Relaxed structures from a DFT study of these cases:
- TiCl4 adsorbed on a full inhibitor layer of bis(dimethylamino)dimethylsilane (bound by SiMe2(NMe2)2 → SiC6H17N2* + ½ H2; 1.9 per nm²) on bare Ru(0001)
- the reaction TiCl4 → TiCl3* + Cl* at a full inhibitor layer of bis(dimethylamino)dimethylsilane (bound by SiMe2(NMe2)2 → SiC6H17N2* + ½ H2; 1.9 per nm²) on bare Ru(0001)
- the reaction TiCl4 → TiCl4* (between the inhibitors) at a full inhibitor layer of bis(dimethylamino)dimethylsilane (bound by SiMe2(NMe2)2 → SiC6H17N2* + ½ H2; 1.9 per nm²) on bare Ru(0001)
- the reaction [C6H17N2Si]* + TiCl4 → Cl* + [C6H17N2Si]TiCl3* at a full inhibitor layer of bis(dimethylamino)dimethylsilane (bound by SiMe2(NMe2)2 → SiC6H17N2* + ½ H2; 1.9 per nm²) on bare Ru(0001)
- TiCl4 adsorbed on a full inhibitor layer of bis(dimethylamino)dimethylsilane (bound by SiMe2(NMe2)2 → SiC6H17N2* + ½ H2; 1.9 per nm²), less one molecule per cell, on bare Ru(0001)
- the reaction TiCl4 → TiCl3* + Cl* at a full inhibitor layer of bis(dimethylamino)dimethylsilane (bound by SiMe2(NMe2)2 → SiC6H17N2* + ½ H2; 1.9 per nm²), less one molecule per cell, on bare Ru(0001)

They can include metastable forms and reference structures, such as a clean host or a free molecule. Learned potentials proposed many of the starting structures, and made any amorphous part.

A slab (C18H51N6Ru100Si3), relaxed in r2SCAN+rVV10 with the first 50 atoms held:
178
Lattice="13.485 0 0 -6.7425 11.6784 0 0 0 25" pbc="T T F"
Ru 0 1.557 6
Ru 2.697 1.557 6
Ru 5.394 1.557 6
Ru 8.091 1.557 6
Ru 10.788 1.557 6
Ru -1.349 3.893 6
Ru 1.348 3.893 6
Ru 4.045 3.893 6
Ru 6.742 3.893 6
Ru 9.439 3.893 6
Ru -2.697 6.229 6
Ru 0 6.229 6
Ru 2.697 6.229 6
Ru 5.394 6.229 6
Ru 8.091 6.229 6
Ru -4.046 8.564 6
Ru -1.349 8.564 6
Ru 1.348 8.564 6
Ru 4.045 8.564 6
Ru 6.742 8.564 6
Ru -5.394 10.9 6
Ru -2.697 10.9 6
Ru 0 10.9 6
Ru 2.697 10.9 6
Ru 5.394 10.9 6
Ru 1.348 0.779 8.126
Ru 4.045 0.779 8.126
Ru 6.742 0.779 8.126
Ru 9.439 0.779 8.126
Ru 12.136 0.779 8.126
Ru 0 3.114 8.126
Ru 2.697 3.114 8.126
Ru 5.394 3.114 8.126
Ru 8.091 3.114 8.126
Ru 10.788 3.114 8.126
Ru -1.349 5.45 8.126
Ru 1.348 5.45 8.126
Ru 4.045 5.45 8.126
Ru 6.742 5.45 8.126
Ru 9.439 5.45 8.126
Ru -2.697 7.786 8.126
Ru 0 7.786 8.126
Ru 2.697 7.786 8.126
Ru 5.394 7.786 8.126
Ru 8.091 7.786 8.126
Ru -4.046 10.121 8.126
Ru -1.349 10.121 8.126
Ru 1.348 10.121 8.126
Ru 4.045 10.121 8.126
Ru 6.742 10.121 8.126
Ru 0.005 1.556 10.247
Ru 10.786 1.573 10.23
Ru -1.356 3.884 10.244
Ru 1.352 3.893 10.247
Ru 9.44 3.893 10.244
Ru 2.706 6.222 10.25
Ru 5.399 6.218 10.25
Ru -1.352 8.574 10.208
Ru 4.041 8.571 10.25
Ru 6.746 8.569 10.25
Ru -5.394 10.9 10.237
Ru 5.396 10.895 10.245
Ru 2.696 1.551 10.25
Ru 5.397 1.56 10.26
Ru 8.086 1.556 10.259
Ru 4.059 3.891 10.251
Ru 6.734 3.901 10.27
Ru -2.705 6.232 10.256
Ru 0.005 6.219 10.25
Ru 8.088 6.222 10.252
Ru -4.046 8.563 10.26
Ru 1.349 8.574 10.269
Ru -2.689 10.899 10.254
Ru 0 10.897 10.271
Ru 2.69 10.903 10.276
Ru 4.043 0.745 12.283
Ru 1.367 0.77 12.297
Ru 6.731 0.762 12.296
Ru 9.438 0.807 12.323
Ru 12.141 0.777 12.302
Ru 0.048 3.125 12.286
Ru 2.659 3.09 12.277
Ru 8.099 3.117 12.282
Ru -1.349 5.397 12.305
Ru 1.334 5.437 12.285
Ru 9.45 5.441 12.285
Ru 4.009 5.47 12.338
Ru -2.716 7.796 12.328
Ru -0.006 7.759 12.279
Ru 2.697 7.785 12.281
Ru 5.394 7.835 12.272
Ru 8.113 7.811 12.277
Ru -4.086 10.143 12.299
Ru 4.072 10.09 12.29
Ru 6.754 10.119 12.3
Ru 5.397 3.092 12.379
Ru 10.799 3.093 12.382
Ru 6.769 5.486 12.384
Ru -1.347 10.096 12.365
Ru 1.355 10.123 12.411
C 10.964 1.731 14.036
C -1.248 8.603 13.972
H 11.726 0.828 14.088
H -0.485 7.699 14.06
H 9.98 1.207 14.261
H -2.201 8.106 14.334
H -1.006 5.402 14.427
C 3.79 5.63 14.474
N 5.309 3.092 14.647
H 5.669 7.57 14.629
H 4.014 1.429 14.722
H 3.175 2.99 14.736
N 6.738 5.71 14.651
H 7.434 7.709 14.712
H 1.758 7.782 14.734
H 3.126 8.918 14.747
H 7.367 2.573 14.781
H -2.642 4.79 14.836
H 2.868 5.153 14.824
H 3.754 6.668 14.819
H -3.093 10.386 14.847
H 8.275 4.275 14.916
H 8.799 5.954 14.943
N 1.242 9.84 14.877
H 6.218 1.239 14.982
C 4.054 2.453 15.11
C 6.573 7.125 15.063
H 0.611 1.431 15.163
C 6.409 2.291 15.221
Si 5.261 4.813 15.161
C -1.649 4.97 15.249
C 2.14 8.706 15.18
H 2.844 11.145 15.195
H 7.99 0.227 15.324
C 8.005 5.269 15.265
Si -0.451 9.462 15.402
H -6.556 11.415 15.393
H 0.961 4.291 15.605
C 1.821 11.009 15.553
Si 11.501 2.308 15.776
N -1.071 3.772 15.771
C 0.274 0.705 15.91
C -2.82 10.629 15.878
H -1.716 5.766 16.007
N -1.374 10.805 16.007
H -3.33 11.561 16.138
H 4.011 2.411 16.208
H 6.519 7.215 16.157
H 6.455 2.394 16.314
H 2.258 8.553 16.262
C 0.229 3.987 16.369
H 7.946 5.289 16.362
N 12.504 1.113 16.517
H 9.414 3.403 16.47
H -3.213 9.844 16.548
H 0.13 7.301 16.57
H 1.868 10.861 16.644
H 1.058 0.608 16.675
H 9.281 1.674 16.769
C 9.963 2.526 16.815
C -0.298 8.265 16.85
H 0.583 3.08 16.856
H 5.047 10.825 16.882
C 5.272 4.803 17.048
H 0.181 4.783 17.126
H -1.301 8.079 17.249
C -1.063 11.302 17.341
C 11.984 0.096 17.407
H 4.356 4.335 17.416
H 5.264 5.829 17.424
H 5.188 0.591 17.496
H 6.116 4.29 17.513
H 0.008 11.453 17.472
H 0.303 8.67 17.67
H 11.057 0.421 17.878
H 10.231 2.7 17.86
H -1.413 10.626 18.137
H 5.963 11.562 18.207

A slab (C18Cl4H51N6Ru100Si3Ti, net moment 0.9 μB), relaxed in r2SCAN+rVV10 with the first 50 atoms held:
183
Lattice="13.485 0 0 -6.7425 11.6784 0 0 0 27.5" pbc="T T F"
Ru 0 1.557 6
Ru 2.697 1.557 6
Ru 5.394 1.557 6
Ru 8.091 1.557 6
Ru 10.788 1.557 6
Ru -1.349 3.893 6
Ru 1.348 3.893 6
Ru 4.045 3.893 6
Ru 6.742 3.893 6
Ru 9.439 3.893 6
Ru -2.697 6.229 6
Ru 0 6.229 6
Ru 2.697 6.229 6
Ru 5.394 6.229 6
Ru 8.091 6.229 6
Ru -4.046 8.564 6
Ru -1.349 8.564 6
Ru 1.348 8.564 6
Ru 4.045 8.564 6
Ru 6.742 8.564 6
Ru -5.394 10.9 6
Ru -2.697 10.9 6
Ru 0 10.9 6
Ru 2.697 10.9 6
Ru 5.394 10.9 6
Ru 1.348 0.779 8.126
Ru 4.045 0.779 8.126
Ru 6.742 0.779 8.126
Ru 9.439 0.779 8.126
Ru 12.136 0.779 8.126
Ru 0 3.114 8.126
Ru 2.697 3.114 8.126
Ru 5.394 3.114 8.126
Ru 8.091 3.114 8.126
Ru 10.788 3.114 8.126
Ru -1.349 5.45 8.126
Ru 1.348 5.45 8.126
Ru 4.045 5.45 8.126
Ru 6.742 5.45 8.126
Ru 9.439 5.45 8.126
Ru -2.697 7.786 8.126
Ru 0 7.786 8.126
Ru 2.697 7.786 8.126
Ru 5.394 7.786 8.126
Ru 8.091 7.786 8.126
Ru -4.046 10.121 8.126
Ru -1.349 10.121 8.126
Ru 1.348 10.121 8.126
Ru 4.045 10.121 8.126
Ru 6.742 10.121 8.126
Ru 2.692 1.548 10.246
Ru 0.004 1.552 10.246
Ru 10.787 1.574 10.231
Ru -1.367 3.892 10.244
Ru 1.356 3.898 10.238
Ru 4.064 3.894 10.244
Ru -0.001 6.215 10.244
Ru 2.704 6.224 10.245
Ru 5.4 6.221 10.247
Ru -1.348 8.577 10.216
Ru -5.396 10.907 10.232
Ru 5.399 1.559 10.255
Ru 8.087 1.558 10.254
Ru 6.738 3.905 10.274
Ru 9.444 3.895 10.261
Ru -2.707 6.227 10.256
Ru 8.085 6.219 10.281
Ru -4.038 8.564 10.254
Ru 1.346 8.573 10.264
Ru 4.042 8.575 10.254
Ru 6.741 8.564 10.25
Ru -2.681 10.902 10.262
Ru 0.004 10.895 10.269
Ru 2.69 10.9 10.278
Ru 5.391 10.897 10.258
Ru 6.739 0.749 12.288
Ru 1.36 0.803 12.285
Ru 4.045 0.763 12.284
Ru 9.435 0.806 12.31
Ru 12.134 0.788 12.297
Ru 0.038 3.131 12.28
Ru 2.682 3.077 12.259
Ru 8.105 3.125 12.287
Ru -1.372 5.411 12.291
Ru 3.982 5.438 12.319
Ru 9.462 5.429 12.307
Ru 1.33 5.461 12.273
Ru -2.682 7.773 12.31
Ru -0.02 7.755 12.289
Ru 2.696 7.786 12.278
Ru 5.365 7.807 12.29
Ru 8.119 7.798 12.288
Ru -4.061 10.149 12.287
Ru 4.058 10.101 12.286
Ru 6.744 10.122 12.311
Ru 5.403 3.078 12.361
Ru 10.802 3.099 12.424
Ru 6.726 5.474 12.397
Ru -1.329 10.092 12.368
Ru 1.365 10.116 12.42
C -1.217 8.664 14.024
H 11.713 0.809 14.122
C 10.961 1.698 14.116
H -0.513 7.721 14.094
H 9.968 1.18 14.277
H -0.025 2.815 14.347
Cl -5.316 9.483 14.275
C 3.543 5.272 14.422
H 5.05 7.351 14.365
H -2.181 8.215 14.393
N 5.384 2.984 14.594
H 3.164 8.76 14.638
H 4.394 1.128 14.659
H 7.502 2.853 14.668
H 2.738 4.571 14.676
N 6.437 5.747 14.667
H 1.721 7.71 14.678
H 6.622 1.314 14.828
H 3.305 2.529 14.768
N 1.344 9.798 14.83
H 0.517 4.46 14.878
H -2.097 5.201 14.923
H 3.253 6.219 14.886
H 6.71 7.832 14.86
C 5.924 7.101 14.997
H -2.953 10.552 14.975
C 4.273 2.134 15.082
C 6.621 2.374 15.109
H 8.216 4.681 15.059
H 8.375 6.425 15.124
C 2.18 8.608 15.105
H 3.031 10.997 15.139
C 0.132 3.499 15.211
Si 5.092 4.656 15.166
H 8.224 0.169 15.318
H 0.224 0.72 15.282
C 7.719 5.59 15.389
Si -0.346 9.502 15.439
C 2.007 10.916 15.517
H 5.799 11.115 15.609
H 0.955 2.993 15.767
Si 11.278 2.28 15.863
C -1.672 5.024 15.923
N -1.087 3.672 16.008
H 5.576 7.167 16.038
C -2.626 10.702 16.005
N -1.174 10.905 16.046
C 13.147 0.224 16.077
H -0.898 5.759 16.133
H 4.288 2.051 16.175
H 6.675 2.437 16.204
H 9.133 3.398 16.22
H 2.327 8.444 16.18
H -3.141 11.58 16.401
H 7.574 5.577 16.476
H -2.957 9.842 16.611
H 2.061 10.742 16.602
H -2.454 5.119 16.677
H 0.264 7.376 16.682
N 12.299 1.17 16.835
C 9.716 2.663 16.772
H -6.364 11.438 16.755
H 9.106 1.761 16.87
C -0.183 8.344 16.902
C 5.056 4.59 17.04
H -1.178 8.161 17.321
H 4.152 4.064 17.36
C -0.793 11.406 17.366
H 0.281 11.582 17.432
H 5.915 4.099 17.502
H 4.981 5.591 17.47
H 4.318 11.242 17.488
H 5.444 0.68 17.555
Ti 0.092 3.062 17.702
H 0.415 8.786 17.705
H 9.918 3.052 17.771
Cl 1.267 5.058 17.808
C 11.631 0.403 17.906
Cl 1.861 1.651 18.025
H -1.078 10.723 18.178
H 10.975 1.041 18.492
H 5.651 11.676 18.575
Cl -1.417 3.389 19.359

A slab (C12Cl4H34N4Ru100Si2Ti), relaxed in r2SCAN+rVV10 with the first 50 atoms held:
157
Lattice="13.485 0 0 -6.7425 11.6784 0 0 0 25" pbc="T T F"
Ru 0 1.557 6
Ru 2.697 1.557 6
Ru 5.394 1.557 6
Ru 8.091 1.557 6
Ru 10.788 1.557 6
Ru -1.349 3.893 6
Ru 1.348 3.893 6
Ru 4.045 3.893 6
Ru 6.742 3.893 6
Ru 9.439 3.893 6
Ru -2.697 6.229 6
Ru 0 6.229 6
Ru 2.697 6.229 6
Ru 5.394 6.229 6
Ru 8.091 6.229 6
Ru -4.046 8.564 6
Ru -1.349 8.564 6
Ru 1.348 8.564 6
Ru 4.045 8.564 6
Ru 6.742 8.564 6
Ru -5.394 10.9 6
Ru -2.697 10.9 6
Ru 0 10.9 6
Ru 2.697 10.9 6
Ru 5.394 10.9 6
Ru 1.348 0.779 8.126
Ru 4.045 0.779 8.126
Ru 6.742 0.779 8.126
Ru 9.439 0.779 8.126
Ru 12.136 0.779 8.126
Ru 0 3.114 8.126
Ru 2.697 3.114 8.126
Ru 5.394 3.114 8.126
Ru 8.091 3.114 8.126
Ru 10.788 3.114 8.126
Ru -1.349 5.45 8.126
Ru 1.348 5.45 8.126
Ru 4.045 5.45 8.126
Ru 6.742 5.45 8.126
Ru 9.439 5.45 8.126
Ru -2.697 7.786 8.126
Ru 0 7.786 8.126
Ru 2.697 7.786 8.126
Ru 5.394 7.786 8.126
Ru 8.091 7.786 8.126
Ru -4.046 10.121 8.126
Ru -1.349 10.121 8.126
Ru 1.348 10.121 8.126
Ru 4.045 10.121 8.126
Ru 6.742 10.121 8.126
Ru 2.687 1.556 10.246
Ru 8.089 1.561 10.238
Ru 10.801 1.559 10.249
Ru 2.701 6.223 10.246
Ru 5.4 6.219 10.249
Ru -5.399 10.902 10.247
Ru -2.698 10.897 10.242
Ru 0.002 10.902 10.212
Ru 2.698 10.899 10.247
Ru 5.393 10.902 10.249
Ru -0.007 1.56 10.277
Ru 5.392 1.555 10.253
Ru -1.341 3.88 10.259
Ru 1.344 3.887 10.259
Ru 4.057 3.893 10.254
Ru 6.73 3.902 10.274
Ru 9.441 3.89 10.257
Ru -2.696 6.222 10.254
Ru -0.006 6.229 10.257
Ru 8.086 6.231 10.256
Ru -4.035 8.574 10.278
Ru -1.354 8.57 10.254
Ru 1.338 8.565 10.254
Ru 4.044 8.563 10.258
Ru 6.747 8.568 10.251
Ru 6.758 0.748 12.28
Ru 1.366 0.785 12.278
Ru 4.046 0.778 12.284
Ru 9.402 0.764 12.263
Ru 2.686 3.09 12.271
Ru 8.096 3.109 12.272
Ru 10.741 3.118 12.335
Ru -1.354 5.44 12.28
Ru 1.354 5.449 12.266
Ru 9.425 5.438 12.273
Ru 4.009 5.46 12.335
Ru 0.039 7.782 12.339
Ru 2.704 7.808 12.28
Ru 5.388 7.816 12.28
Ru 8.085 7.806 12.274
Ru 1.368 10.141 12.293
Ru 4.033 10.087 12.276
Ru 6.733 10.104 12.28
Ru 12.115 0.737 12.373
Ru 0.024 3.112 12.404
Ru 5.394 3.088 12.367
Ru 6.759 5.488 12.392
Ru -2.72 7.737 12.353
Ru -4.066 10.145 12.367
Ru -1.319 10.173 12.357
C 10.445 3.146 14.465
C 3.74 5.473 14.466
H 5.453 7.524 14.5
Ti -1.588 9.468 14.537
N 11.98 0.6 14.629
H 7.595 2.836 14.558
N 5.491 3.033 14.613
H -1.195 5.072 14.612
H 9.843 0.435 14.724
N -0.117 3.226 14.708
N 6.648 5.747 14.679
H 7.208 7.786 14.73
Cl 0.458 8.104 14.724
H 3.977 10.575 14.697
H 0.571 0.181 14.832
H 4.482 1.184 14.761
H 6.705 1.321 14.789
H 3.439 2.614 14.823
H 9.545 2.616 14.789
H 2.855 4.911 14.771
H 0.565 5.228 14.778
Cl -2.717 7.36 14.787
Cl -3.852 10.396 14.816
H 6.262 10.449 14.782
H 10.372 4.166 14.858
H 3.593 6.487 14.857
H 1.467 1.843 14.995
H 8.701 6.064 14.978
C 6.356 7.159 15.016
C 4.389 2.205 15.149
C 6.735 2.384 15.057
C -0.306 4.645 15.091
C 3.999 11.602 15.089
Si 11.895 2.315 15.175
Si 5.251 4.733 15.168
C 6.355 11.476 15.166
H 1.85 3.527 15.34
H 8.19 4.404 15.275
C 1.083 2.762 15.431
C 7.908 5.441 15.391
H 6.868 2.448 16.146
H 6.192 7.284 16.097
H 4.427 2.141 16.244
H -0.421 4.766 16.177
Cl -0.78 10.833 16.194
H 3.963 11.549 16.185
H 6.333 11.435 16.263
H 0.885 2.616 16.5
H 7.814 5.671 16.46
C 5.249 4.674 17.048
C 11.837 2.261 17.057
H 10.84 1.944 17.372
H 4.314 4.235 17.403
H 12.558 1.591 17.529
H -1.494 3.258 17.475
H 6.07 4.104 17.488
H 5.293 5.685 17.46

A slab (C12Cl4H34N4Ru100Si2Ti), relaxed in r2SCAN+rVV10 with the first 50 atoms held:
157
Lattice="13.485 0 0 -6.7425 11.6784 0 0 0 25" pbc="T T F"
Ru 0 1.557 6
Ru 2.697 1.557 6
Ru 5.394 1.557 6
Ru 8.091 1.557 6
Ru 10.788 1.557 6
Ru -1.349 3.893 6
Ru 1.348 3.893 6
Ru 4.045 3.893 6
Ru 6.742 3.893 6
Ru 9.439 3.893 6
Ru -2.697 6.229 6
Ru 0 6.229 6
Ru 2.697 6.229 6
Ru 5.394 6.229 6
Ru 8.091 6.229 6
Ru -4.046 8.564 6
Ru -1.349 8.564 6
Ru 1.348 8.564 6
Ru 4.045 8.564 6
Ru 6.742 8.564 6
Ru -5.394 10.9 6
Ru -2.697 10.9 6
Ru 0 10.9 6
Ru 2.697 10.9 6
Ru 5.394 10.9 6
Ru 1.348 0.779 8.126
Ru 4.045 0.779 8.126
Ru 6.742 0.779 8.126
Ru 9.439 0.779 8.126
Ru 12.136 0.779 8.126
Ru 0 3.114 8.126
Ru 2.697 3.114 8.126
Ru 5.394 3.114 8.126
Ru 8.091 3.114 8.126
Ru 10.788 3.114 8.126
Ru -1.349 5.45 8.126
Ru 1.348 5.45 8.126
Ru 4.045 5.45 8.126
Ru 6.742 5.45 8.126
Ru 9.439 5.45 8.126
Ru -2.697 7.786 8.126
Ru 0 7.786 8.126
Ru 2.697 7.786 8.126
Ru 5.394 7.786 8.126
Ru 8.091 7.786 8.126
Ru -4.046 10.121 8.126
Ru -1.349 10.121 8.126
Ru 1.348 10.121 8.126
Ru 4.045 10.121 8.126
Ru 6.742 10.121 8.126
Ru 2.69 1.558 10.249
Ru 5.391 1.556 10.247
Ru 8.086 1.561 10.244
Ru 10.798 1.56 10.247
Ru -2.697 6.22 10.208
Ru 5.402 6.217 10.246
Ru -4.037 8.572 10.242
Ru 1.344 8.563 10.228
Ru 6.747 8.572 10.242
Ru -5.397 10.91 10.242
Ru 2.691 10.9 10.243
Ru -0.009 1.563 10.274
Ru -1.342 3.877 10.254
Ru 1.345 3.887 10.254
Ru 4.059 3.893 10.257
Ru 6.73 3.902 10.273
Ru 9.44 3.89 10.251
Ru -0.017 6.236 10.261
Ru 2.71 6.222 10.256
Ru 8.093 6.23 10.266
Ru -1.351 8.568 10.256
Ru 4.05 8.561 10.253
Ru -2.702 10.889 10.284
Ru 0.003 10.899 10.26
Ru 5.395 10.906 10.255
Ru 1.37 0.788 12.278
Ru 4.011 0.8 12.281
Ru 6.778 0.779 12.271
Ru 9.403 0.773 12.262
Ru 2.689 3.092 12.273
Ru 8.104 3.124 12.272
Ru 10.742 3.135 12.331
Ru 1.344 5.448 12.262
Ru -1.363 5.476 12.28
Ru 4.015 5.452 12.337
Ru 9.442 5.471 12.283
Ru 0.018 7.772 12.337
Ru 2.688 7.796 12.289
Ru 5.403 7.817 12.276
Ru 8.113 7.792 12.272
Ru 1.365 10.124 12.315
Ru 4.066 10.108 12.263
Ru 6.722 10.117 12.274
Ru 12.112 0.753 12.376
Ru 0.016 3.125 12.394
Ru 5.399 3.083 12.378
Ru 6.761 5.491 12.386
Ru -2.706 7.75 12.373
Ru -4.085 10.148 12.382
Ru -1.343 10.177 12.379
Cl 1.439 8.465 14.282
H 5.376 7.497 14.436
C 10.449 3.232 14.459
C 3.761 5.447 14.473
Ti -2.498 8.629 14.461
H 9.774 0.56 14.634
N 11.915 0.659 14.635
H 7.631 2.897 14.599
N 5.525 3.035 14.646
H -1.16 5.123 14.621
N -0.112 3.254 14.681
N 6.655 5.782 14.663
H 7.121 7.844 14.682
H 3.866 10.672 14.679
H 4.52 1.186 14.826
H 6.791 1.361 14.83
H 9.54 2.725 14.795
H 10.402 4.26 14.835
H 2.889 4.869 14.782
H 0.605 5.247 14.752
Cl -1.084 10.472 14.828
H 0.476 0.167 14.902
H 3.48 2.606 14.912
H 8.706 6.188 14.924
H 3.587 6.459 14.852
Cl -4.444 9.856 14.875
H 6.117 10.476 14.855
C 10.64 0.028 15.049
H 1.404 1.802 14.999
C 6.295 7.187 14.965
C 6.784 2.423 15.098
C -0.271 4.674 15.077
C 4.44 2.206 15.214
Si 11.883 2.38 15.17
H 1.89 3.481 15.186
Si 5.283 4.743 15.177
C 6.24 11.504 15.222
H 8.256 4.525 15.291
C 1.09 2.771 15.38
C 7.934 5.555 15.372
H 6.106 7.331 16.039
H 3.806 11.677 16.143
H 6.911 2.505 16.187
H -0.365 4.785 16.165
Cl -2.31 7.152 16.189
H 4.504 2.16 16.309
H 6.186 11.49 16.319
H 7.845 5.822 16.432
H 0.94 2.724 16.466
C 11.846 2.35 17.052
C 5.303 4.716 17.059
H 10.887 1.947 17.386
H -1.583 3.369 17.441
H 4.394 4.24 17.434
H 5.299 5.737 17.447
H -0.853 1.765 17.533
H 6.158 4.202 17.503
